Relaxed point defects in Ag2CdSiTeSe3 (Cm)

Each is one defect in a periodic cell, named by the atoms that it adds and removes. Nearby atoms may have rearranged, and its site needn't be the most stable one. Unless it was free, the lattice is the bulk crystal's, which may come from another functional.

One interstitial Co atom (Ag12Cd6CoSe18Si6Te6, charge +3, atomic moments summing to 2 μB), loosely relaxed in r2SCAN+rVV10:
49
Lattice="8.3615 -4.1361 -6.0269 4.3177 -8.2721 6.0963 -4.3177 -8.2721 -6.0963" pbc="T T T"
Cd 6.085 -12.388 -9.218
Se 4.272 -8.215 -7.86
Te 3.812 -12.421 -7.585
Ag -0.015 -10.544 -6.293
Ag 4.329 -14.679 -6.101
Ag 4.152 -10.126 -6.122
Ag 4.265 -6.404 -6.001
Se 2.156 -14.77 -4.608
Se 6.41 -14.301 -4.595
Se -2.003 -10.573 -4.551
Se 2.047 -6.351 -4.581
Se -2.19 -5.937 -4.551
Se 6.38 -5.905 -4.581
Se 6.32 -18.842 -4.483
Se 6.259 -10.59 -4.459
Se 2.009 -10.019 -4.449
Cd 1.848 -12.585 -3.18
Si 6.352 -12.535 -3.192
Co 4.11 -10.338 -3.242
Cd 6.259 -16.552 -3.101
Si 1.843 -8.095 -3.149
Cd 6.324 -8.087 -3.105
Cd 2.003 -4.077 -3.129
Si 6.192 -4.133 -3.133
Se 4.385 -12.403 -1.974
Se 8.607 -8.29 -1.788
Se 0.026 -8.2 -1.788
Se 4.338 -4.276 -1.814
Te 3.856 -8.274 -1.583
Te -0.317 -3.987 -1.551
Te 3.943 -16.443 -1.526
Te -0.349 -12.485 -1.515
Te 8.187 -12.431 -1.484
Ag 0.195 -10.173 -0.134
Ag 0.079 -6.238 -0.094
Ag 0.088 -14.806 0.002
Ag 4.24 -14.163 0.039
Ag 4.381 -10.636 0.048
Ag 8.629 -10.159 0.008
Ag 0.277 -1.74 0.043
Ag 4.333 -6.01 0.13
Se 2.191 -10.578 1.485
Se 6.463 -10.108 1.515
Se 2.115 -5.987 1.5
Si 2.067 -12.376 2.903
Cd 2.11 -8.296 2.896
Si 6.346 -8.296 2.914
Si 2.082 -4.149 2.875
Se 4.459 -8.286 4.207

One interstitial Co atom (Ag12Cd6CoSe18Si6Te6, charge +1, atomic moments summing to 1.9 μB), loosely relaxed in r2SCAN+rVV10:
49
Lattice="8.3615 -4.1361 -6.0269 4.3177 -8.2721 6.0963 -4.3177 -8.2721 -6.0963" pbc="T T T"
Se 4.249 -8.051 -7.93
Te 3.853 -12.545 -7.548
Ag 3.799 -10.073 -6.453
Ag 0.033 -10.549 -6.087
Ag 8.205 -10.51 -6.063
Ag 4.106 -14.87 -6.029
Ag 4.3 -6.478 -5.861
Se 5.916 -10.49 -4.669
Se 6.259 -14.13 -4.578
Se 2 -14.694 -4.485
Se -2.108 -10.617 -4.514
Se 2.062 -10.081 -4.505
Se 2.058 -6.413 -4.535
Se -2.155 -5.98 -4.538
Se 6.395 -5.873 -4.519
Se 6.41 -18.788 -4.353
Co 7.848 -10.525 -3.327
Si 6.232 -12.311 -3.162
Cd 6.111 -8.125 -3.156
Cd 6.195 -16.384 -3.11
Cd 2.073 -12.376 -3.093
Cd -2.206 -8.273 -3.135
Si 10.435 -8.291 -3.074
Si 1.955 -8.235 -3.149
Cd 2.045 -4.109 -3.116
Si 6.216 -4.114 -3.049
Se 4.412 -12.406 -1.791
Se 8.514 -8.484 -1.814
Se 0.114 -8.285 -1.811
Se 4.354 -4.197 -1.747
Te -0.309 -4.101 -1.577
Te 3.907 -16.545 -1.507
Te -0.309 -12.399 -1.545
Te 3.878 -8.247 -1.516
Te 8.187 -12.425 -1.432
Ag 0.091 -14.614 0.014
Ag 4.31 -14.278 0.023
Ag 4.355 -10.519 -0.032
Ag 0.086 -10.15 0.037
Ag 0.21 -1.915 0.005
Ag 4.174 -6.072 0.154
Ag 8.616 -10.203 0.319
Se 2.201 -10.609 1.484
Se 6.35 -10.074 1.586
Se 1.944 -6.05 1.625
Si 2.075 -12.405 2.9
Cd 2.188 -8.453 3.035
Si 6.281 -8.258 2.986
Se 4.465 -8.26 4.351

One interstitial Co atom (Ag12Cd6CoSe18Si6Te6, charge -1), loosely relaxed in r2SCAN+rVV10:
49
Lattice="8.3615 -4.1361 -6.0269 4.3177 -8.2721 6.0963 -4.3177 -8.2721 -6.0963" pbc="T T T"
Cd 5.804 -12.549 -9.285
Se 4.209 -8.387 -7.872
Te 3.651 -12.574 -7.562
Ag 0.009 -10.841 -6.098
Ag 4.374 -10.328 -6.13
Ag 4.292 -6.427 -6.133
Ag 4.108 -14.904 -5.948
Se 2.091 -9.972 -4.809
Se -2.153 -10.69 -4.583
Se 2.104 -6.318 -4.625
Se -2.16 -6.064 -4.553
Se 6.327 -6.018 -4.558
Se 6.298 -18.916 -4.53
Se 6.278 -14.276 -4.509
Se 6.39 -10.66 -4.549
Se 2.27 -14.552 -4.118
Si 1.841 -8.202 -3.362
Cd 6.251 -8.369 -3.165
Si 6.107 -4.204 -3.165
Si 10.404 -16.666 -3.063
Cd 6.187 -16.593 -3.115
Si 6.199 -12.447 -3.114
Si 10.425 -8.338 -3.069
Cd 1.834 -4.094 -3.144
Cd 2.086 -11.131 -2.364
Se -0.141 -8.176 -2.082
Se 4.224 -4.301 -1.903
Se 8.557 -8.385 -1.785
Se 4.391 -12.46 -1.749
Te 3.913 -16.76 -1.489
Te -0.361 -12.367 -1.492
Te 8.181 -12.42 -1.538
Te -0.375 -4.357 -1.456
Te 4.219 -7.905 -1.368
Co 1.983 -8.74 -1.318
Ag 4.116 -10.328 -0.145
Ag 0.115 -2.041 -0.085
Ag 0.117 -14.638 -0.047
Ag 4.306 -14.464 -0.047
Ag 0.087 -9.959 0.025
Ag 0.356 -6.81 0.091
Ag 8.454 -10.208 0.157
Ag 4.706 -5.698 0.355
Se 6.239 -10.097 1.55
Se 2.151 -10.686 1.61
Se 2.313 -6.019 1.566
Cd 2.171 -8.342 2.955
Si 6.309 -8.273 2.962
Se 4.465 -8.333 4.332

One interstitial Co atom (Ag12Cd6CoSe18Si6Te6, charge -3), loosely relaxed in r2SCAN+rVV10:
49
Lattice="8.3615 -4.1361 -6.0269 4.3177 -8.2721 6.0963 -4.3177 -8.2721 -6.0963" pbc="T T T"
Cd 6.086 -12.435 -9.145
Se 4.341 -7.99 -7.701
Te 3.827 -12.358 -7.478
Ag -0.01 -10.545 -6.341
Ag 4.339 -10.023 -6.078
Ag 4.18 -14.794 -5.996
Ag 4.564 -6.288 -5.676
Se 6.428 -10.682 -4.688
Se 2.042 -10.082 -4.669
Se 1.93 -14.43 -4.596
Se 6.368 -14.411 -4.644
Se -2.095 -10.552 -4.616
Se 2.206 -6.609 -4.528
Se -2.171 -5.908 -4.451
Se 6.484 -18.638 -4.266
Se 6.594 -5.978 -4.175
Si 6.036 -12.524 -3.362
Cd 1.522 -12.189 -3.249
Si 2.045 -8.356 -3.157
Si 10.297 -8.255 -3.196
Si 2.011 -16.208 -3.128
Si 6.233 -4.061 -3.077
Si 10.433 -16.45 -3.017
Cd 10.266 -12.273 -3.008
Cd 6.235 -16.379 -2.835
Se 4.004 -12.726 -2.361
Se 4.187 -4.067 -2.103
Cd 6.306 -9.894 -2.01
Se 8.37 -8.098 -2.017
Se 0.13 -8.278 -1.879
Te -0.083 -3.959 -1.809
Te -0.577 -12.451 -1.491
Te 3.862 -8.472 -1.388
Te 3.858 -16.266 -1.329
Co 6.089 -12.331 -1.232
Te 8.488 -12.159 -0.876
Ag 4.309 -5.954 -0.312
Ag 0.169 -6.187 -0.249
Ag 4.088 -11.025 -0.064
Ag 0.223 -10.161 -0.105
Ag 0.036 -1.781 -0.029
Ag 0.143 -14.747 0.062
Ag 4.35 -13.887 0.195
Ag 8.861 -9.544 0.202
Se 6.503 -9.553 1.448
Se 2.178 -5.93 1.45
Se 2.143 -10.492 1.608
Cd 5.913 -12.163 1.758
Se 4.422 -8.162 4.207

One interstitial Co atom (Ag12Cd6CoSe18Si6Te6, charge -2, atomic moments summing to 1.1 μB), loosely relaxed in r2SCAN+rVV10:
49
Lattice="8.3615 -4.1361 -6.0269 4.3177 -8.2721 6.0963 -4.3177 -8.2721 -6.0963" pbc="T T T"
Cd 6.113 -12.44 -9.151
Te 3.772 -12.343 -7.581
Se 4.366 -7.894 -7.604
Ag 0.034 -10.39 -6.381
Ag 4.2 -14.695 -6.104
Ag 4.272 -10.041 -6.127
Ag 8.339 -5.951 -5.923
Ag 4.005 -5.742 -5.8
Se 6.357 -14.567 -4.671
Se 6.368 -10.823 -4.734
Se -2.085 -10.529 -4.655
Se 2.005 -14.545 -4.583
Se 2.042 -10.255 -4.6
Se 1.992 -6.771 -4.54
Se -2.181 -5.887 -4.406
Se 6.237 -5.915 -4.402
Se 6.409 -18.633 -4.298
Cd 1.74 -4.084 -4.002
Si 6.042 -12.692 -3.43
Cd 1.434 -12.389 -3.222
Si 10.267 -8.231 -3.246
Si 6.134 -4.069 -3.153
Si 2.097 -16.278 -3.066
Si 2.031 -8.508 -3.122
Si 10.429 -16.446 -2.952
Cd 6.305 -16.466 -2.739
Se 4.068 -12.456 -2.327
Cd 6.299 -9.83 -2.207
Se 8.284 -7.96 -2.174
Se 4.153 -4.046 -2.027
Se 0.137 -8.409 -1.818
Te -0.117 -3.998 -1.693
Te -0.678 -12.579 -1.475
Te 3.91 -8.501 -1.382
Te 3.925 -16.113 -1.263
Co 6.188 -12.4 -1.26
Te 8.587 -11.813 -1.184
Ag 4.367 -5.974 -0.292
Ag 0.161 -6.3 -0.23
Ag 0.267 -10.35 -0.098
Ag 0.143 -14.86 0.149
Ag 8.871 -9.297 0.132
Ag 4.286 -13.609 0.221
Ag 4.543 -10.815 0.253
Se 2.197 -5.897 1.385
Se 2.223 -10.547 1.582
Se 6.684 -9.694 1.6
Cd 2.134 -8.173 2.855
Se 4.492 -8.227 4.249

One interstitial Co atom (Ag12Cd6CoSe18Si6Te6, atomic moments summing to 1.1 μB), loosely relaxed in r2SCAN+rVV10:
49
Lattice="8.3615 -4.1361 -6.0269 4.3177 -8.2721 6.0963 -4.3177 -8.2721 -6.0963" pbc="T T T"
Cd 6.166 -12.347 -9.1
Se 4.217 -8 -7.972
Te 3.819 -12.408 -7.541
Ag 3.829 -9.926 -6.359
Ag 4.225 -14.79 -6.14
Ag 0.017 -10.558 -6.053
Ag 4.368 -6.678 -5.687
Ag 8.34 -10.474 -5.647
Se 5.94 -10.48 -4.664
Se 6.269 -14.208 -4.578
Se 6.322 -18.827 -4.486
Se 2.114 -14.721 -4.536
Se -2.146 -10.508 -4.521
Se 2.038 -10.083 -4.461
Se 2.06 -6.437 -4.512
Se -2.211 -5.943 -4.545
Se 6.487 -5.943 -4.464
Cd 6.17 -16.486 -3.171
Si 6.157 -12.384 -3.167
Cd 2.025 -12.429 -3.106
Cd 10.392 -12.362 -3.069
Si 1.922 -8.238 -3.092
Cd 6.122 -8.241 -3.125
Cd 1.974 -4.097 -3.123
Si 6.228 -4.108 -3.112
Co 7.557 -10.754 -2.958
Se 8.571 -8.44 -1.858
Se 4.333 -12.527 -1.791
Se 4.346 -4.129 -1.834
Se 0.109 -8.136 -1.725
Te 3.889 -16.589 -1.543
Te -0.305 -12.307 -1.534
Te 3.864 -8.248 -1.476
Te -0.344 -4.206 -1.536
Te 8.191 -12.631 -1.344
Ag 4.347 -10.589 -0.09
Ag 0.21 -1.923 -0.143
Ag 0.069 -14.596 -0.048
Ag 4.417 -5.972 -0.002
Ag 4.28 -14.386 0.073
Ag 8.523 -10.307 0.062
Ag 0.15 -10.05 0.063
Se 2.252 -10.537 1.534
Se 6.35 -10.092 1.544
Se 2.251 -5.917 1.514
Si 2.066 -12.362 2.902
Si 6.262 -8.272 2.938
Si 2.107 -4.093 2.909
Se 4.409 -8.23 4.256

One interstitial Co atom (Ag12Cd6CoSe18Si6Te6, charge +2, atomic moments summing to 2.7 μB), loosely relaxed in r2SCAN+rVV10:
49
Lattice="8.3615 -4.1361 -6.0269 4.3177 -8.2721 6.0963 -4.3177 -8.2721 -6.0963" pbc="T T T"
Cd 6.07 -12.397 -9.207
Se 4.25 -8.253 -7.882
Te 3.784 -12.459 -7.584
Ag 0.023 -10.508 -6.274
Ag 4.351 -14.731 -6.099
Ag 4.198 -10.176 -6.129
Ag 4.281 -6.405 -6.058
Se 2.163 -14.782 -4.624
Se 6.42 -14.291 -4.608
Se -1.999 -10.573 -4.559
Se 2.095 -6.353 -4.564
Se 6.355 -5.889 -4.587
Se 6.329 -18.837 -4.482
Se 6.274 -10.587 -4.465
Se 2.042 -10.024 -4.452
Se -2.165 -5.948 -4.548
Cd 1.805 -12.594 -3.205
Si 6.349 -12.532 -3.192
Co 4.141 -10.34 -3.235
Cd 6.242 -16.539 -3.111
Si 10.419 -16.523 -3.114
Si 1.835 -8.106 -3.145
Cd 6.304 -8.064 -3.111
Cd 1.951 -4.083 -3.101
Si 6.182 -4.123 -3.127
Se 4.363 -12.433 -1.996
Se 8.584 -8.315 -1.821
Se 0.031 -8.206 -1.8
Se 4.319 -4.241 -1.81
Te 3.852 -8.287 -1.57
Te 3.925 -16.429 -1.536
Te -0.375 -12.463 -1.536
Te 8.164 -12.409 -1.487
Te -0.359 -3.963 -1.532
Ag 0.223 -10.182 -0.125
Ag 0.108 -6.211 -0.117
Ag 0.112 -14.743 0.015
Ag 4.394 -10.677 0.029
Ag 8.637 -10.142 0.046
Ag 4.297 -14.167 0.074
Ag 4.343 -5.986 0.123
Ag 0.273 -1.712 0.083
Se 2.203 -10.583 1.492
Se 6.456 -10.114 1.527
Se 2.123 -6.001 1.5
Cd 2.11 -8.307 2.919
Si 6.306 -8.295 2.917
Si 2.065 -4.152 2.867
Se 4.455 -8.259 4.219
